Relaxed surfaces of Si13Ta20 (C2/c)

Miller indices refer to the conventional cell with roughly a = 48.3 Å, b = 6.6 Å, c = 6.5 Å, beta = 92.5°. A slab's termination, or an adsorbate's site, needn't be the most stable one. Unless it was free, the lattice is the bulk crystal's, which may come from another functional.

A (91-1) slab (78 Si and 120 Ta atoms), relaxed in r2SCAN with the first 71 atoms held:
198
Lattice="9.2554 0 0 -3.1014 31.4821 0 0 0 25.4435" pbc="T T F"
Si 4.643 11.968 10.872
Si 3.726 16.72 11.013
Ta 6.211 17.65 11.011
Si -1.839 20.14 11.12
Ta 6.189 22.543 11.098
Si 5.029 20.221 11.183
Si -0.776 23.977 11.222
Si 3.868 23.967 11.235
Si -0.589 16.521 11.253
Si -1.893 27.726 11.341
Si 4.962 27.726 11.342
Ta 6.154 30.068 11.3
Ta 6.167 25.386 11.385
Si 2.314 0 11.453
Si 6.941 0 11.452
Ta -0.013 6.096 11.52
Ta 0 1.414 11.605
Si 1.192 3.756 11.563
Si 8.047 3.756 11.564
Si 2.286 7.516 11.67
Si 6.93 7.505 11.683
Si 1.125 11.261 11.723
Si 6.743 14.961 11.653
Ta -0.035 8.939 11.807
Si 7.994 11.342 11.785
Ta -0.057 13.832 11.894
Si 2.428 14.762 11.892
Si 1.512 19.514 12.034
Ta 3.056 21.592 12.244
Ta 0.006 21.595 12.252
Si 1.539 26.959 12.266
Ta 1.539 17.019 12.419
Si 4.623 2.99 12.487
Ta 0.006 29.092 12.475
Ta 3.062 29.09 12.477
Ta 1.541 24.38 12.592
Ta 3.091 5.126 12.695
Ta 6.147 5.121 12.695
Ta 4.63 0.411 12.814
Si 4.655 10.522 12.773
Ta 3.015 12.536 12.808
Ta -0.758 18.728 12.922
Ta 3.851 18.739 12.908
Ta 4.602 7.925 13.017
Ta 6.156 12.822 13.11
Ta -0.771 26.25 13.125
Ta 3.856 26.25 13.124
Ta 2.314 2.277 13.341
Ta 6.942 2.276 13.342
Ta 4.642 15.704 13.356
Ta 6.196 20.601 13.449
Ta 2.301 9.799 13.544
Ta 6.947 9.787 13.558
Ta -1.473 15.991 13.659
Si 6.143 18.005 13.693
Ta 6.168 28.115 13.652
Ta -1.548 23.401 13.771
Ta 4.651 23.406 13.771
Ta 0.001 4.147 13.875
Ta 0.004 11.507 14.047
Si 6.175 25.537 13.979
Ta -1.565 30.917 13.991
Ta 4.634 30.918 13.989
Si 0.004 1.567 14.2
Ta 1.536 6.931 14.214
Ta 7.742 6.934 14.222
Si 0.031 9.012 14.433
Si -0.886 13.765 14.574
Ta 1.599 14.695 14.572
Si 2.804 17.184 14.681
Ta 1.577 19.588 14.659
Si 0.349 23.132 7.438
Si 2.699 23.109 7.431
Si -0.856 19.675 7.47
Si 3.819 19.37 7.59
Si 0.342 30.684 7.662
Si 2.71 30.684 7.662
Ta 1.495 20.667 7.801
Ta 1.532 25.459 7.833
Si -0.709 26.927 7.828
Si 3.771 26.927 7.827
Si 3.427 6.734 7.89
Si 5.795 6.736 7.888
Si 5.71 14.323 8.022
Si 1.802 17.964 7.999
Ta 1.531 28.323 8.039
Ta 4.622 1.517 8.054
Si 2.373 2.965 8.051
Si 6.867 2.967 8.05
Si 3.388 14.445 8.137
Ta 4.619 4.367 8.258
Ta 4.602 9.06 8.288
Si 2.35 10.503 8.274
Si 6.839 10.521 8.266
Si 7.217 17.759 8.273
Si 6.146 22.522 8.342
Ta 4.581 11.945 8.432
Si 6.156 29.985 8.55
Ta 4.708 16.896 8.628
Ta -1.499 24.505 8.723
Ta 4.551 24.509 8.729
Si -0.017 6.023 8.774
Ta 6.101 19.934 8.856
Ta 1.569 0.54 8.961
Ta 7.684 0.542 8.959
Si 0.052 13.642 9.035
Ta 6.159 27.257 9.046
Ta 1.54 8.067 9.183
Ta 7.679 8.069 9.186
Ta 7.602 15.508 9.228
Ta -0.008 3.289 9.264
Ta -0.814 21.674 9.277
Ta 3.855 21.663 9.274
Ta -0.026 10.836 9.451
Ta -0.803 29.166 9.458
Ta 3.862 29.167 9.459
Ta 1.605 15.846 9.577
Ta 2.282 5.205 9.679
Ta 6.946 5.204 9.678
Ta 2.287 12.76 9.888
Ta 6.945 12.766 9.867
Ta -0.023 18.708 9.942
Ta 1.542 23.532 9.865
Ta 3.092 18.934 10.101
Ta 1.526 31.058 10.095
Si 1.497 20.996 10.233
Ta 4.614 7.095 10.322
Ta 0.03 26.327 10.291
Ta 3.045 26.324 10.295
Ta 3.115 2.357 10.512
Ta 6.131 2.356 10.512
Ta 4.634 14.471 10.502
Si 1.533 28.511 10.477
Si 4.618 4.543 10.697
Ta 3.133 9.86 10.736
Ta 6.135 9.867 10.736
Si 4.09 13.558 14.828
Si 0.418 17.24 14.77
Si -0.759 21.067 14.779
Si 3.877 21.073 14.756
Ta 1.541 27.124 14.821
Si 0.342 24.764 14.927
Si 2.75 24.764 14.923
Ta 4.631 3.15 15.04
Ta 1.551 22.453 14.979
Si -0.783 28.58 14.988
Si 3.861 28.579 14.986
Si 3.431 0.792 15.144
Si 5.836 0.792 15.144
Si 2.32 4.597 15.207
Si 6.947 4.599 15.204
Si 2.204 11.973 15.193
Ta 1.536 29.967 15.197
Si 5.816 8.317 15.297
Ta 4.627 6.003 15.391
Si 3.411 8.365 15.351
Ta 4.666 10.894 15.456
Si 7.101 11.853 15.661
Ta -1.513 18.714 15.694
Ta 4.607 18.711 15.694
Ta -1.502 26.224 15.923
Ta 4.593 26.221 15.923
Ta 6.176 14.156 15.95
Ta 1.582 2.247 16.14
Ta 7.686 2.245 16.138
Ta 6.171 21.444 16.083
Si 6.199 16.694 16.246
Si 6.181 24.092 16.209
Ta 6.164 28.951 16.303
Si 0.009 0.116 16.419
Ta 7.684 9.571 16.384
Ta 1.568 9.786 16.419
Ta -0.684 15.685 16.414
Ta 3.806 15.676 16.412
Ta 0.02 4.98 16.508
Ta 0.244 12.753 16.642
Ta -0.71 23.209 16.635
Ta 3.815 23.222 16.634
Si 0.055 7.624 16.783
Ta 1.604 17.811 16.948
Ta -0.729 30.732 16.859
Ta 3.8 30.732 16.856
Ta 2.416 6.745 17.067
Ta 6.894 6.751 17.055
Ta 0.217 20.445 17.089
Ta 2.943 20.478 17.094
Ta 1.547 25.365 17.142
Ta 3.2 13.013 17.157
Ta 0.184 27.992 17.311
Ta 2.899 27.994 17.309
Ta 4.635 1.379 17.365
Ta 3.268 3.98 17.532
Ta 6.009 3.982 17.528
Ta 4.672 8.602 17.487
Si 1.536 14.972 17.494
Si 1.552 22.672 17.774
Si 1.536 30.193 18.003
Si 4.654 6.107 18.216

A (71-1) slab (78 Si and 120 Ta atoms), relaxed in r2SCAN with the first 86 atoms held:
198
Lattice="9.2554 0 0 1.5423 28.748 0 0 0 27.934" pbc="T T F"
Ta 3.787 28.742 11.6
Ta 8.433 28.732 11.615
Ta 9.157 18.881 11.721
Si 4.568 6.872 11.821
Ta 9.178 16.024 11.789
Si 6.866 17.442 11.776
Si 2.222 17.451 11.762
Ta 4.589 1.909 11.906
Ta 3.044 4.732 11.878
Ta 6.101 4.726 11.879
Si 1.128 13.707 12.121
Si 7.983 13.708 12.122
Ta 2.951 22.574 12.268
Ta 4.578 25.786 12.42
Ta 9.192 8.544 12.5
Si 2.25 9.967 12.477
Si 6.877 9.967 12.476
Ta 9.191 11.389 12.453
Si 4.591 20.571 12.484
Ta 6.092 22.896 12.533
Si 6.079 28.11 12.469
Ta 7.719 26.108 12.685
Si 1.144 6.226 12.831
Si 7.999 6.226 12.832
Ta 4.538 18.025 13.047
Si 4.559 13.062 13.132
Ta 3.027 15.207 13.074
Ta 6.083 15.202 13.075
Ta 9.226 1.053 13.232
Si 2.261 2.491 13.177
Si 6.906 2.482 13.191
Ta 9.204 3.909 13.164
Ta 2.237 19.949 13.338
Ta 6.883 19.939 13.353
Ta 9.195 21.707 13.625
Si 2.74 27.419 13.552
Si 9.609 27.507 13.603
Si 4.576 5.58 13.843
Ta 3.043 7.722 13.787
Ta 6.1 7.72 13.79
Ta 4.566 10.544 13.777
Ta 1.536 24.935 13.751
Si 8.306 24.012 13.869
Ta 2.25 12.46 14.069
Ta 6.878 12.459 14.069
Si 3.99 23.844 14.131
Si 9.222 19.279 14.317
Ta 9.193 14.382 14.366
Ta 1.472 17.187 14.358
Ta 7.678 17.191 14.365
Ta 3.044 0.255 14.494
Ta 6.093 0.251 14.487
Ta 4.578 3.06 14.486
Si 6.091 26.911 14.535
Si 2.068 22.346 14.721
Ta 2.266 4.982 14.784
Ta 6.893 4.982 14.783
Si 9.195 11.862 15.009
Si 7.008 22.178 14.984
Ta 9.205 6.898 15.076
Ta 1.473 9.72 15.065
Ta 7.671 9.722 15.063
Ta 4.523 21.255 15.101
Si 5.705 18.683 15.249
Ta 6.118 24.483 15.227
Si 3.318 18.771 15.301
Ta 3.821 26.241 15.515
Ta 8.431 26.25 15.499
Ta 4.545 16.389 15.62
Si 9.212 4.38 15.72
Ta 4.567 13.532 15.688
Si 2.255 14.951 15.675
Si 6.866 14.96 15.661
Ta 1.489 2.235 15.778
Ta 7.688 2.24 15.777
Ta 1.52 28.165 15.806
Si 3.372 11.216 16.021
Si 5.772 11.216 16.021
Ta 7.595 20.082 16.168
Ta 9.221 23.294 16.319
Ta 4.58 6.053 16.4
Si 2.266 7.475 16.376
Si 6.894 7.475 16.376
Ta 4.579 8.898 16.352
Si 9.234 18.08 16.383
Si 1.467 25.619 16.369
Si 5.627 23.68 7.26
Si 3.256 23.765 7.418
Si 2.279 19.975 8.043
Si 6.765 19.981 8.016
Si 3.363 16.2 8.117
Si 5.731 16.205 8.112
Ta 4.51 21.401 8.056
Ta 4.534 18.558 8.217
Si 9.196 23.047 8.381
Ta 7.528 24.927 8.38
Si 2.309 12.486 8.737
Si 6.806 12.487 8.734
Si 3.383 8.708 8.804
Si 5.749 8.71 8.804
Ta 4.557 13.904 8.77
Ta 1.414 25.101 8.808
Ta 4.559 11.053 8.922
Si 9.177 15.604 9.073
Ta 1.482 17.678 9.234
Ta 7.619 17.683 9.242
Ta 9.155 20.414 9.151
Ta 6.854 22.413 9.32
Si 2.327 4.99 9.376
Si 6.82 4.992 9.376
Ta 4.572 6.397 9.431
Ta 2.221 22.402 9.4
Si 5.753 1.126 9.544
Si 3.402 1.148 9.552
Ta 4.579 3.517 9.595
Ta 4.57 24.339 9.63
Si 9.194 8.118 9.776
Ta 1.505 10.191 9.935
Ta 7.623 10.192 9.935
Ta 9.184 12.956 9.896
Si 8.634 26.531 9.947
Si 3.549 26.65 9.89
Ta 2.22 14.907 10.075
Ta 6.884 14.907 10.074
Ta 6.105 27.439 10.1
Si 9.198 0.717 10.529
Ta 4.55 16.868 10.485
Si 4.6 21.873 10.483
Ta 1.555 2.709 10.623
Ta 7.59 2.709 10.623
Ta 9.2 5.467 10.6
Ta 3.072 19.673 10.565
Ta 6.066 19.685 10.555
Ta 2.233 7.414 10.763
Ta 6.904 7.414 10.764
Si 6.727 24.857 10.769
Si 2.399 24.67 11.087
Ta 4.565 9.367 11.18
Si 4.555 14.382 11.167
Ta 9.135 23.772 11.183
Ta 3.052 12.184 11.252
Ta 6.066 12.184 11.25
Si 10.302 21.198 11.324
Si 7.941 21.289 11.362
Ta 10.685 26.979 11.356
Ta 1.479 20.468 16.473
Ta 3.049 23.639 16.605
Si 3.379 3.726 16.757
Si 5.788 3.723 16.754
Ta 1.51 12.746 16.866
Ta 7.634 12.751 16.858
Ta 9.198 15.505 16.946
Si 6.91 0.047 17.041
Si 2.274 0.05 17.061
Ta 4.588 1.443 17.087
Ta 6.141 27.328 17.08
Ta 2.307 17.443 17.349
Ta 6.899 17.406 17.307
Si 9.2 10.678 17.412
Ta 4.687 19.259 17.497
Si 7.362 24.939 17.46
Si 4.991 24.992 17.527
Ta 1.531 5.275 17.579
Ta 7.634 5.274 17.578
Ta 9.207 8.043 17.605
Si 3.644 21.528 17.732
Ta 6.166 22.428 17.675
Ta 2.318 9.879 17.918
Ta 6.83 9.878 17.916
Ta 3.197 14.656 18.039
Ta 5.95 14.651 18.032
Si 8.614 21.442 18.004
Si 9.214 3.208 18.123
Ta 4.57 12.023 18.175
Ta 9.21 0.575 18.312
Ta 3.065 26.578 18.259
Ta 9.19 26.572 18.257
Si 4.589 16.784 18.388
Ta 2.325 2.399 18.645
Ta 6.849 2.407 18.644
Ta 3.22 7.21 18.743
Ta 5.937 7.209 18.742
Ta 9.332 19.104 18.68
Ta 4.584 4.579 18.893
Si 6.776 19.563 18.918
Si 1.531 24.601 19.026
Si 4.575 9.469 19.13
Si 2.59 19.577 19.068
Ta 1.501 21.98 19.151
Ta 8.409 23.715 19.342
Ta 3.893 23.664 19.351
Ta 4.791 28.476 19.427
Ta 7.515 28.494 19.428
Ta 6.168 25.884 19.608
Si 4.589 2.004 19.846
Ta 4.873 21.06 19.861
Ta 7.875 21.305 20.376
Si 6.155 23.25 20.552

A (621) slab (104 Si and 160 Ta atoms), relaxed in r2SCAN:
264
Lattice="14.6189 0 0 3.5039 25.9288 0 0 0 25.8938" pbc="T T F"
Si 6.205 17.485 7.221
Si 0.942 1.302 7.666
Si 8.233 23.962 7.667
Ta 7.71 15.473 7.809
Ta 3.746 17.142 7.836
Si 11.949 17.405 7.896
Si 15.87 17.667 7.876
Ta 5.191 4.408 7.958
Ta 13.909 6.885 8.006
Ta 12.007 9.185 8.013
Si 5.54 11.165 7.975
Si 1.864 11.364 8.018
Ta 13.777 19.12 8.041
Si 8.096 20.695 8.098
Ta 3.29 0.148 8.174
Ta 13.099 0.735 8.215
Ta 7.02 8.953 8.242
Si 9.594 8.03 8.289
Si 14.665 21.477 8.31
Ta 11.163 2.873 8.399
Ta 3.629 9.49 8.435
Ta 13.977 11.247 8.532
Si 11.422 11.636 8.549
Ta 10.424 19.497 8.536
Ta 9.47 0.792 8.63
Si 1.156 5.233 8.59
Si 12.152 5.219 8.592
Si 7.812 11.495 8.599
Ta 5.65 19.706 8.576
Ta 4.287 24.644 8.608
Ta 7.7 3.167 8.741
Ta 2.754 2.958 8.793
Si 4.148 21.969 8.755
Si 5.218 1.928 8.919
Si 3.751 14.632 8.889
Si 12.298 21.065 8.934
Ta 14.024 3.297 9.005
Ta 9.492 13.518 8.97
Ta 8.055 17.953 9.01
Ta 16.86 19.971 8.982
Ta 9.987 22.511 9.049
Si 7.04 5.629 9.148
Ta 16.385 23.178 9.062
Ta 9.61 5.277 9.201
Si 3.403 5.479 9.332
Ta 6.238 13.527 9.289
Ta 15.883 13.661 9.316
Si 11.209 24.984 9.298
Si 14.834 25.17 9.311
Ta 13.903 16.204 9.353
Ta 6.619 22.699 9.47
Ta 5.141 7.379 9.61
Si 14.047 8.739 9.621
Ta 10.516 16.176 9.613
Ta 3.723 11.973 9.749
Ta 5.648 16.309 9.708
Ta 13.146 23.317 9.673
Ta 12.475 13.759 9.75
Ta 1.832 7.513 9.946
Ta 11.563 7.524 10.028
Ta 9.572 10.119 9.956
Si 3.991 18.332 10.024
Ta 8.687 25.148 9.979
Si 15.054 18.402 10.098
Ta 16.812 16.47 10.166
Ta 0.792 1.229 10.344
Si 8.067 15.244 10.282
Si 6.08 25.168 10.331
Si 9.598 2.587 10.432
Ta 12.47 18.511 10.374
Si 17.108 25.259 10.35
Ta 13.973 5.837 10.541
Ta 8.114 7.677 10.486
Ta 6.2 10.268 10.473
Ta 15.925 10.306 10.496
Ta 7.164 1.396 10.748
Ta 5.205 4.01 10.717
Si 9.936 18.524 10.745
Ta 8.085 20.351 10.689
Ta 12.033 1.409 10.787
Si 14.273 12.3 10.821
Si 6.277 18.555 10.805
Ta 12.452 10.421 10.914
Si 10.66 12.293 10.866
Si 16.947 21.69 10.942
Si 3.748 9.184 10.967
Ta 14.371 20.867 11.096
Ta 3.696 1.582 11.208
Ta 1.825 4.222 11.159
Ta 11.584 4.22 11.168
Ta 8.098 12.408 11.191
Ta 4.685 20.595 11.177
Si 8.73 22.693 11.206
Ta 13.08 25.668 11.297
Si 5.525 12.548 11.518
Si 12.466 15.735 11.508
Ta 11.041 21.121 11.5
Ta 4.28 23.585 11.522
Si 14.002 3.094 11.649
Si 6.288 6.206 11.59
Si 9.918 6.188 11.577
Si 1.949 12.589 11.565
Ta 3.719 14.459 11.571
Ta 8.075 4.351 11.66
Ta 16.875 19.034 11.781
Ta 10.662 24.166 11.796
Ta 3.738 6.349 11.907
Ta 14.929 14.614 11.935
Ta 10.052 14.617 11.98
Ta 8.11 17.219 12.036
Ta 15.547 23.826 12.003
Si 6.524 22.014 12.058
Si 13.007 23.04 12.115
Si 1.191 6.506 12.206
Si 12.206 6.496 12.312
Ta 13.967 8.388 12.291
Si 8.14 9.671 12.259
Si 1.863 0.163 12.404
Si 5.572 0.195 12.399
Ta 6.599 14.787 12.429
Ta 4.667 17.341 12.438
Ta 14.413 17.384 12.412
Ta 7.261 24.354 12.467
Ta 12.494 12.971 12.572
Ta 13.956 0.271 12.739
Ta 5.697 8.513 12.714
Ta 10.561 8.53 12.682
Ta 3.726 11.135 12.76
Si 9.253 19.529 12.839
Si 12.778 19.464 12.751
Si 2.234 16.249 12.904
Ta 11.034 17.543 12.866
Ta 9.586 2.303 13.028
Si 3.768 3.597 12.989
Si 11.367 0.317 13.055
Si 7.842 0.383 13.143
Ta 2.276 8.712 13.134
Ta 10.06 11.316 13.212
Ta 14.923 11.334 13.18
Ta 6.665 19.575 13.155
Ta 8.126 6.875 13.322
Ta 16.864 21.421 13.427
Ta 1.335 2.506 13.456
Ta 6.208 2.462 13.482
Ta 14.021 5.059 13.465
Si 4.139 19.683 13.489
Si 15.048 19.651 13.495
Si 12.481 10.175 13.634
Ta 6.653 11.458 13.603
Si 8.414 13.35 13.582
Si 4.81 13.34 13.688
Si 11.117 22.736 13.779
Si 17.6 23.762 13.836
Ta 12.511 2.627 13.858
Ta 10.568 5.229 13.914
Ta 8.578 21.949 13.89
Ta 5.692 5.233 13.958
Ta 2.264 13.497 13.987
Ta 3.745 0.813 14.113
Ta 13.462 21.61 14.098
Ta 12.546 15.496 14.234
Si 6.618 16.753 14.245
Ta 2.282 5.388 14.322
Si 4.052 7.258 14.328
Si 14.332 13.64 14.304
Si 10.702 13.658 14.317
Si 8.155 4.111 14.386
Si 15.095 7.298 14.375
Ta 5.225 22.19 14.372
Ta 13.083 24.654 14.394
Ta 11.044 20.107 14.597
Ta 12.523 7.438 14.703
Ta 4.177 15.624 14.735
Ta 9.037 15.627 14.726
Ta 16.924 18.265 14.686
Si 15.394 23.083 14.688
Ta 4.82 25.18 14.716
Ta 9.753 24.909 14.798
Si 2.253 10.662 14.926
Si 9.96 7.553 15.027
Ta 8.168 9.426 14.979
Si 7.177 24.085 14.952
Si 10.685 1.323 15.148
Si 14.343 1.291 15.089
Si 6.348 7.546 15.073
Ta 8.587 18.437 15.107
Ta 13.457 18.45 15.146
Ta 15.416 15.836 15.177
Ta 16.04 25.425 15.205
Ta 4.696 9.541 15.398
Ta 14.421 9.578 15.421
Ta 12.506 12.169 15.408
Ta 6.647 14.009 15.353
Ta 8.151 1.335 15.52
Si 11.023 17.26 15.462
Ta 5.21 18.617 15.55
Si 7.016 20.517 15.543
Si 12.553 4.603 15.611
Si 3.425 20.608 15.563
Ta 3.809 3.377 15.727
Si 5.566 1.445 15.796
Si 2.01 1.514 15.87
Ta 11.049 9.728 15.938
Ta 4.169 12.333 15.948
Ta 9.057 12.322 15.866
Ta 15.437 20.627 15.915
Ta 8.145 6.088 16.144
Ta 2.278 7.873 16.145
Ta 14.972 3.538 16.186
Ta 10.979 22.458 16.221
Ta 10.104 3.67 16.28
Si 6.574 11.107 16.273
Ta 15.48 12.467 16.284
Ta 17.505 23.076 16.423
Ta 6.717 3.642 16.54
Ta 4.737 6.185 16.578
Ta 14.382 6.32 16.604
Si 2.599 14.367 16.562
Si 9.291 20.606 16.583
Si 12.915 20.791 16.596
Si 13.58 14.218 16.746
Ta 11.01 14.569 16.693
Ta 7.74 22.597 16.831
Ta 14.137 23.264 16.845
Ta 12.566 1.893 16.884
Ta 11.128 6.328 16.924
Ta 6.597 16.549 16.888
Ta 7.264 25.804 16.912
Si 2.25 5.215 17.005
Si 15.402 17.918 16.975
Si 11.826 24.71 16.96
Ta 3.248 16.888 17.101
Si 5.358 23.806 17.139
Ta 12.92 16.68 17.153
Ta 0.352 0.141 17.317
Si 9.198 8.211 17.345
Si 12.808 8.351 17.295
Si 4.845 14.614 17.304
Si 8.468 14.627 17.302
Ta 11.15 19.055 17.264
Ta 5.218 21.131 17.286
Ta 10.197 0.349 17.357
Ta 6.643 8.6 17.362
Ta 2.373 10.356 17.459
Ta 9.457 16.973 17.494
Si 11.027 11.817 17.605
Si 9.459 24.298 17.584
Ta 13.6 10.893 17.652
Ta 7.521 19.112 17.679
Ta 2.712 19.699 17.72
Si 16.028 25.08 17.796
Ta 6.844 0.726 17.853
Si 4.138 8.482 17.876
Si 15.08 8.681 17.919
Ta 8.613 10.661 17.881
Ta 6.711 12.961 17.888
Ta 15.43 15.439 17.936
Si 4.75 2.179 18.018
Si 8.671 2.441 17.998
Ta 2.255 2.704 18.058
Ta 12.911 4.374 18.085
Si 5.06 18.545 18.228
Si 15.891 21.813 18.227
Si 14.415 2.362 18.673

A (11-2) slab (104 Si and 160 Ta atoms), relaxed in r2SCAN with the first 105 atoms held:
264
Lattice="14.6493 0 0 -3.386 24.2313 0 0 0 27.2456" pbc="T T F"
Ta 5.161 17.219 11.448
Ta 10.059 17.212 11.415
Si 7.604 18.394 11.418
Si 4.729 8.928 11.484
Si 7.795 12.676 11.464
Ta 5.179 13.392 11.533
Ta 7.595 15.441 11.465
Ta 9.997 13.807 11.56
Ta 5.103 1.28 11.738
Ta 5.101 4.827 11.657
Si 1.405 21.363 11.731
Si 5.04 21.362 11.675
Ta 1.689 17.224 11.936
Ta 6.529 10.615 12.023
Ta 1.78 13.817 12.004
Ta 6.62 7.208 12.092
Si 6.905 3.069 12.297
Ta 3.206 23.152 12.289
Si 3.269 3.07 12.352
Ta 3.208 19.605 12.37
Ta 12.962 10.625 12.468
Ta 3.13 11.04 12.495
Si 3.581 15.504 12.544
Si 0.705 6.038 12.61
Ta 3.148 7.213 12.58
Ta 12.899 7.22 12.612
Ta 0.714 8.991 12.563
Si 0.515 11.756 12.564
Si -0.173 15.404 12.646
Si 0.718 0.117 12.745
Ta 0.719 3.074 12.677
Ta -0.226 19.612 12.839
Ta -2.667 21.391 12.812
Ta -0.224 23.162 12.757
Ta 9.536 23.163 12.785
Ta 11.962 15.475 12.938
Si 11.973 18.428 12.89
Ta 9.535 19.616 12.867
Si 12.816 3.085 13.001
Ta 9.525 11.05 12.959
Si 9.182 3.086 13.056
Ta 9.512 7.224 13.058
Si 11.79 12.714 13.122
Si 5.846 15.419 13.296
Si 9.374 15.521 13.306
Ta 6.109 19.623 13.332
Ta 6.108 23.174 13.252
Ta 10.982 4.876 13.619
Si 7.717 8.978 13.644
Ta 10.983 1.325 13.699
Si 11.244 9.08 13.655
Si 5.3 11.785 13.829
Ta 7.579 17.275 13.893
Si 4.275 21.414 13.95
Si 7.909 21.413 13.895
Ta 5.128 9.024 14.013
Ta 7.566 13.449 13.992
Ta 5.109 3.108 14.139
Ta 2.667 4.887 14.112
Ta 7.556 4.883 14.083
Si 5.117 6.071 14.061
Si 5.109 0.151 14.206
Ta 2.665 1.337 14.193
Ta 7.555 1.336 14.166
Si 2.614 9.095 14.305
Ta 4.192 17.279 14.338
Si 1.736 18.461 14.341
Ta 1.722 21.425 14.274
Si -1.139 8.995 14.407
Si 1.927 12.743 14.387
Ta 1.727 15.508 14.388
Ta -0.706 17.286 14.371
Ta -0.689 13.459 14.456
Ta 4.129 13.874 14.483
Ta 13.883 4.894 14.58
Si -0.827 21.429 14.598
Ta 13.884 1.347 14.661
Si 10.186 21.43 14.654
Ta 0.661 10.682 14.946
Ta 10.562 13.884 14.927
Ta 10.471 17.29 14.859
Ta 0.752 7.275 15.015
Si 1.037 3.136 15.22
Ta -2.661 23.219 15.212
Si 12.05 3.137 15.276
Ta -2.66 19.672 15.293
Ta 7.094 10.692 15.391
Ta 11.912 11.107 15.418
Si 9.487 6.105 15.533
Ta 7.031 7.287 15.535
Ta 11.929 7.28 15.503
Ta 9.496 9.058 15.486
Si 9.296 11.823 15.487
Si 12.362 15.571 15.467
Ta 9.5 3.141 15.6
Si 8.608 15.471 15.569
Si 9.499 0.184 15.668
Ta 6.114 21.458 15.735
Ta 3.668 23.23 15.708
Ta 8.558 23.229 15.68
Si 6.105 18.495 15.813
Ta 3.667 19.683 15.79
Ta 8.556 19.679 15.762
Ta 3.657 11.117 15.882
Ta 6.095 15.542 15.861
Si 2.81 15.368 7.371
Si 6.407 15.303 7.47
Si 2.507 11.506 7.94
Si 2.26 5.846 8.228
Ta 2.269 8.852 8.239
Ta 2.251 2.972 8.31
Si -0.273 8.961 8.31
Si -1.11 12.799 8.329
Ta 4.56 13.49 8.336
Ta 4.584 17.001 8.307
Si 2.261 0.078 8.366
Ta 4.576 4.617 8.446
Ta 4.572 1.348 8.529
Si 10.434 9.008 8.456
Si -1.065 18.273 8.492
Ta -1.193 21.314 8.53
Ta -0.318 5.142 8.584
Ta 1.269 13.718 8.63
Ta -1.205 15.478 8.555
Si 10.914 21.245 8.571
Ta 14.332 0.837 8.669
Ta 1.285 17.031 8.679
Si 7.156 21.288 8.706
Ta 10.999 17.584 8.817
Si 12.796 2.993 8.933
Ta 10.975 4.762 8.997
Ta 11.051 13.306 8.987
Ta 10.973 1.232 9.079
Ta 12.39 10.574 9.09
Si 6.532 11.502 9.062
Ta 7.753 13.742 9.116
Si 9.107 3.003 9.208
Si 9.519 15.503 9.204
Ta 7.526 17.118 9.169
Ta 12.337 7.218 9.275
Ta 8.995 19.583 9.543
Ta 8.982 23.06 9.485
Si 6.607 6.009 9.589
Ta 6.574 8.856 9.581
Ta 4.259 10.492 9.585
Ta 6.561 3.008 9.715
Si 5.747 15.276 9.743
Si 3.222 24.221 9.716
Ta 4.091 7.081 9.786
Ta 9.132 7.224 9.782
Ta 9.055 10.994 9.764
Si 3.153 18.545 9.819
Ta 5.7 19.494 9.906
Ta 3.167 21.362 9.864
Ta 5.733 23.039 9.942
Ta 0.72 23.153 9.947
Si 0.363 3.017 10.011
Ta 0.761 10.948 10.04
Ta 3.171 15.358 10.043
Ta 0.712 19.536 10.024
Si 4.006 3.023 10.18
Ta 0.74 7.183 10.154
Si 3.012 12.569 10.196
Si 11.662 15.438 10.319
Ta -2.655 23.085 10.341
Si 0.531 15.375 10.388
Ta -2.641 19.589 10.455
Si -1.036 8.948 10.648
Ta 2.191 4.789 10.745
Si 2.476 9.014 10.722
Ta 2.195 1.274 10.819
Si 11.203 11.691 10.962
Ta -1.193 17.191 11.01
Si 10.167 21.346 10.97
Si -0.861 21.363 10.982
Ta 8.527 4.811 11.149
Ta 11.005 8.96 11.092
Ta -1.247 13.379 11.061
Ta 8.522 1.272 11.231
Ta 13.438 1.3 11.23
Ta 10.989 3.042 11.168
Ta 13.439 4.787 11.153
Si 10.988 6.003 11.212
Si 10.978 0.082 11.351
Si 8.44 9.033 11.362
Ta 7.602 21.362 11.361
Ta 3.653 7.335 15.932
Si 6.924 3.145 15.973
Si 3.298 3.152 16.011
Si 5.885 12.805 15.989
Ta 0.266 23.196 16.123
Si -0.027 15.472 16.227
Ta 0.253 19.704 16.205
Si 3.479 15.549 16.297
Ta 5.102 4.93 16.486
Ta 5.084 1.399 16.634
Si 1.9 9.097 16.593
Si 5.444 9.071 16.638
Si -0.571 11.922 16.754
Ta 1.705 17.316 16.792
Si -1.548 21.499 16.839
Si -0.746 6.15 16.899
Ta -0.734 9.137 16.907
Ta 1.689 13.531 16.909
Si 2.094 21.47 16.904
Si 13.91 0.215 17.05
Ta 1.699 4.968 17.036
Ta 13.899 3.178 17.083
Ta 1.73 1.406 17.158
Ta 11.426 1.376 17.234
Ta 11.423 4.994 17.15
Si 11.346 9.194 17.236
Ta 8.033 13.532 17.184
Ta -1.624 17.393 17.165
Ta 10.523 21.466 17.166
Ta 7.995 17.379 17.307
Ta 8.086 4.93 17.39
Ta -1.816 13.996 17.356
Ta 10.511 15.605 17.351
Si 10.559 18.381 17.368
Ta 8.065 1.432 17.475
Si 7.954 21.513 17.502
Ta 4.719 17.271 17.687
Ta 9.555 7.386 17.78
Si 7.573 9.005 17.777
Ta 9.344 10.754 17.839
Si 10.558 12.988 17.892
Ta 4.708 13.938 17.857
Si 4.298 21.482 17.91
Ta 6.042 11.2 17.968
Ta 6.148 23.244 17.997
Ta 6.114 6.916 18.132
Ta 6.177 19.739 18.076
Si 9.819 3.199 18.3
Ta 1.067 7.45 18.327
Ta 1.183 10.802 18.31
Ta 2.766 23.628 18.291
Si 6.202 3.195 18.376
Ta 3.664 9.069 18.395
Ta 2.748 19.365 18.386
Ta 3.674 3.522 18.489
Si 3.526 6.304 18.459
Si 6.652 15.505 18.495
Ta -2.297 23.204 18.525
Si 3.568 0.01 18.591
Ta 12.516 11.022 18.603
Si 3.56 11.726 18.616
Si 2.708 15.532 18.634
Ta -2.204 19.842 18.555
Ta 0.246 21.478 18.619
Ta 12.556 7.458 18.719
Ta 0.164 15.642 18.715
Si 0.175 18.67 18.726
Ta 9.19 23.216 18.945
Si -0.041 13.01 19.015
Ta 9.101 19.822 18.957
Si 1.153 3.18 19.071
Si 12.079 3.237 19.137
Ta 13.945 4.986 19.14
Ta 13.917 1.481 19.233
Si 10.663 9.191 19.498
Si -0.392 9.21 19.575
Si 7.252 21.539 19.756
Si 10.921 21.472 19.846
